Relaxed point defects in Pt2Cu (Pnma)

Each is one defect in a periodic cell, named by the atoms that it adds and removes. Nearby atoms may have rearranged, and its site needn't be the most stable one. Unless it was free, the lattice is the bulk crystal's, which may come from another functional.

One interstitial C atom (CCu16Pt32), relaxed in r2SCAN with the lattice free:
49
Lattice="7.7098 5.4774 -0.004 -7.7098 5.4774 0.004 -0.0043 -5.4774 8.183" pbc="T T T"
Pt 2.879 2.052 0.69
Pt -4.839 4.802 0.705
Pt 2.879 4.795 0.69
Cu 6.753 4.788 0.689
Cu -0.957 7.535 0.693
Pt 2.871 7.522 0.701
Cu -0.955 2.016 0.769
Cu -0.955 4.831 0.769
Pt 0.949 0.679 1.978
Pt 0.981 3.423 2.025
Pt 0.949 6.167 1.978
Pt 0.93 8.901 1.952
Pt 4.805 3.423 2.131
Pt -2.906 0.682 2.157
Pt -2.936 3.423 2.196
Pt -2.906 6.164 2.157
Pt -0.976 -0.683 3.429
Cu -4.801 2.036 3.429
Cu 2.915 2.055 3.421
Cu -4.801 4.811 3.429
Cu 2.915 4.792 3.421
Pt -0.976 7.53 3.429
Pt -0.97 2.056 3.459
Pt -0.97 4.791 3.459
Pt 1.049 -2.054 4.71
Cu 4.808 3.423 4.749
Cu -2.874 0.693 4.795
Pt 1.031 0.694 4.755
Cu 4.836 0.676 4.791
Cu -2.868 3.423 4.81
Pt 1.015 3.423 4.779
Pt 1.031 6.152 4.755
Pt 2.934 -0.684 6.064
Pt -4.775 2.053 6.068
Pt 2.944 2.05 6.063
Pt 2.944 4.796 6.063
Pt -0.888 -3.48 6.176
Pt -0.888 -0.629 6.176
Pt -0.914 2.069 6.244
Pt -0.914 4.777 6.244
Pt -2.934 -2.054 7.545
C -0.949 -2.054 7.536
Cu 1.055 -2.054 7.526
Cu -6.704 0.633 7.512
Pt -2.872 0.715 7.543
Cu 1.006 0.736 7.508
Pt 4.838 0.654 7.539
Pt -2.861 3.423 7.533
Cu 0.994 3.423 7.507
